Relaxed structures: Pm-3m TiTc(100) on P63/mmc BaAgP(10-10)

4 cells of TiTc(100) on 1 of BaAgP(10-10), with [011] along [1-210]; the film is strained by +2.7% and +1.5% in the plane and −1.3% along its normal. The learned potential PET-MAD placed the film on the substrate, for up to three pairs of terminations. DFT then relaxed up to 6 Å on each side of the interface, with the rest of the substrate held and the rest of the film rigid, and the same atoms of each slab alone.

The interface (12 Ag, 12 Ba, 12 P, 16 Tc and 16 Ti atoms), relaxed in r2SCAN+rVV10:
68
Lattice="4.4837 0 0 0 8.8647 0 0 0 50.4" pbc="T T F"
Ag 2.243 6.646 7.516
P 0.002 6.645 8.481
Ba 2.246 0.033 9.796
Ba 2.241 4.402 9.798
P 0 2.22 11.021
Ag 4.482 6.648 11.055
P 2.24 6.653 12.324
Ag 2.246 2.215 12.372
Ba 0 0 13.651
Ba 0 4.432 13.651
P 2.242 2.216 14.945
Ag 2.242 6.649 14.945
Ag 0 2.216 16.239
P 0 6.649 16.239
Ba 2.242 0 17.534
Ba 2.242 4.432 17.534
P 0 2.216 18.828
Ag 0 6.649 18.828
Ag 2.242 2.216 20.122
P 2.242 6.649 20.122
Ba 0 0 21.417
Ba 0 4.432 21.417
P 2.242 2.216 22.711
Ag 2.242 6.649 22.711
Ag 0 2.216 24.006
P 0 6.649 24.006
Ba 2.242 0 25.3
Ba 2.242 4.432 25.3
P 0 2.216 26.638
Ag 0 6.649 26.556
P 2.242 6.648 27.818
Ag 2.242 2.214 27.862
Ba 4.438 4.624 29.251
Ba 0.047 8.669 29.256
P 2.241 2.213 30.388
Ag 4.481 2.217 31.659
Tc 2.044 0.542 32.156
Tc 2.435 3.893 32.15
Tc 1.172 5.827 32.442
Tc 3.302 7.464 32.443
Ti 3.437 1.04 34.05
Ti 1.054 3.382 34.05
Ti 3.365 5.532 34.121
Ti 1.119 7.754 34.123
Tc 1.16 1.094 35.456
Tc 3.329 3.329 35.456
Tc 1.114 5.548 35.521
Tc 3.372 7.739 35.521
Ti 3.374 1.104 37.028
Ti 1.113 3.318 37.029
Ti 3.362 5.529 37.06
Ti 1.124 7.759 37.061
Tc 1.124 1.104 38.569
Tc 3.366 3.32 38.569
Tc 1.124 5.536 38.569
Tc 3.366 7.752 38.569
Ti 3.368 1.104 40.036
Ti 1.126 3.321 40.036
Ti 3.368 5.537 40.036
Ti 1.126 7.753 40.036
Tc 1.126 1.102 41.678
Tc 3.368 3.318 41.678
Tc 1.126 5.534 41.678
Tc 3.368 7.75 41.678
Ti 3.369 1.097 42.931
Ti 1.127 3.313 42.931
Ti 3.369 5.529 42.931
Ti 1.127 7.746 42.931

The strained slab of Pm-3m TiTc(100) alone (16 Tc and 16 Ti atoms), relaxed in r2SCAN+rVV10:
32
Lattice="4.4837 0 0 0 8.8647 0 0 0 24" pbc="T T F"
Tc 1.121 0.684 6.853
Tc 3.369 3.745 6.851
Tc 1.109 5.138 6.855
Tc 3.37 8.161 6.856
Ti 3.366 1.151 8.351
Ti 1.121 3.283 8.35
Ti 3.363 5.587 8.355
Ti 1.121 7.708 8.357
Tc 1.121 1.085 9.809
Tc 3.365 3.348 9.808
Tc 1.12 5.516 9.813
Tc 3.365 7.78 9.813
Ti 3.364 1.12 11.349
Ti 1.122 3.312 11.35
Ti 3.364 5.551 11.352
Ti 1.122 7.746 11.351
Tc 1.123 1.108 12.875
Tc 3.365 3.325 12.875
Tc 1.123 5.541 12.875
Tc 3.365 7.757 12.875
Ti 3.367 1.109 14.342
Ti 1.125 3.325 14.342
Ti 3.367 5.541 14.342
Ti 1.125 7.758 14.342
Tc 1.124 1.107 15.985
Tc 3.366 3.323 15.985
Tc 1.124 5.539 15.985
Tc 3.366 7.755 15.985
Ti 3.368 1.102 17.237
Ti 1.126 3.318 17.237
Ti 3.368 5.534 17.237
Ti 1.126 7.75 17.237

The interface (12 Ag, 12 Ba, 12 P, 16 Tc and 16 Ti atoms), relaxed in r2SCAN+rVV10:
68
Lattice="4.4837 0 0 0 8.8647 0 0 0 50.4" pbc="T T F"
Ag 2.243 6.646 7.244
P 0.002 6.645 8.209
Ba 2.246 0.033 9.524
Ba 2.241 4.402 9.526
P 0 2.22 10.749
Ag 4.482 6.648 10.783
Ag 2.246 2.215 12.101
P 2.24 6.653 12.052
Ba 0 0 13.379
Ba 0 4.432 13.379
P 2.242 2.216 14.673
Ag 2.242 6.649 14.673
Ag 0 2.216 15.967
P 0 6.649 15.967
Ba 2.242 0 17.262
Ba 2.242 4.432 17.262
P 0 2.216 18.556
Ag 0 6.649 18.556
Ag 2.242 2.216 19.851
P 2.242 6.649 19.851
Ba 0 0 21.145
Ba 0 4.432 21.145
P 2.242 2.216 22.439
Ag 2.242 6.649 22.439
Ag 0 2.216 23.734
P 0 6.649 23.734
Ba 2.242 0 25.028
Ba 2.242 4.432 25.028
Ag 4.483 6.652 26.293
P 4.483 2.218 26.354
Ag 2.241 2.219 27.571
P 2.241 6.654 27.604
Ba 4.482 4.571 28.923
Ba 4.482 8.74 28.93
P 2.237 2.221 30.083
Ag 4.478 2.239 31.233
Ti 2.236 2.246 32.771
Ti 4.477 4.506 32.932
Ti 2.235 6.68 32.906
Ti 4.477 8.854 32.934
Tc 2.234 0.021 34.205
Tc 4.476 2.252 34.184
Tc 2.234 4.481 34.204
Tc 4.476 6.683 34.222
Ti 4.475 0.047 35.828
Ti 2.234 2.252 35.797
Ti 4.475 4.457 35.827
Ti 2.233 6.684 35.833
Tc 2.232 0.041 37.308
Tc 4.474 2.254 37.298
Tc 2.232 4.466 37.308
Tc 4.474 6.686 37.308
Ti 4.472 0.038 38.819
Ti 2.23 2.255 38.819
Ti 4.472 4.471 38.819
Ti 2.23 6.687 38.819
Tc 2.234 0.041 40.366
Tc 4.476 2.257 40.366
Tc 2.234 4.473 40.366
Tc 4.476 6.689 40.366
Ti 4.478 0.041 41.903
Ti 2.236 2.257 41.903
Ti 4.478 4.473 41.903
Ti 2.236 6.689 41.903
Tc 2.236 0.044 43.177
Tc 4.478 2.26 43.177
Tc 2.236 4.476 43.177
Tc 4.478 6.692 43.177

The strained slab of Pm-3m TiTc(100) alone (16 Tc and 16 Ti atoms), relaxed in r2SCAN+rVV10:
32
Lattice="4.4837 0 0 0 8.8647 0 0 0 24" pbc="T T F"
Ti 4.47 0.047 6.849
Ti 2.228 2.263 6.849
Ti 4.47 4.479 6.849
Ti 2.228 6.696 6.849
Tc 2.227 0.049 8.134
Tc 4.469 2.265 8.134
Tc 2.227 4.481 8.134
Tc 4.469 6.698 8.134
Ti 4.468 0.05 9.774
Ti 2.226 2.266 9.774
Ti 4.468 4.482 9.774
Ti 2.226 6.698 9.774
Tc 2.225 0.051 11.249
Tc 4.467 2.267 11.249
Tc 2.225 4.483 11.249
Tc 4.467 6.7 11.249
Ti 4.466 0.052 12.766
Ti 2.225 2.268 12.766
Ti 4.466 4.484 12.766
Ti 2.225 6.7 12.766
Tc 2.229 0.054 14.313
Tc 4.471 2.271 14.313
Tc 2.229 4.487 14.313
Tc 4.471 6.703 14.313
Ti 4.472 0.054 15.849
Ti 2.23 2.27 15.849
Ti 4.472 4.487 15.849
Ti 2.23 6.703 15.849
Tc 2.23 0.057 17.123
Tc 4.472 2.273 17.123
Tc 2.23 4.489 17.123
Tc 4.472 6.706 17.123
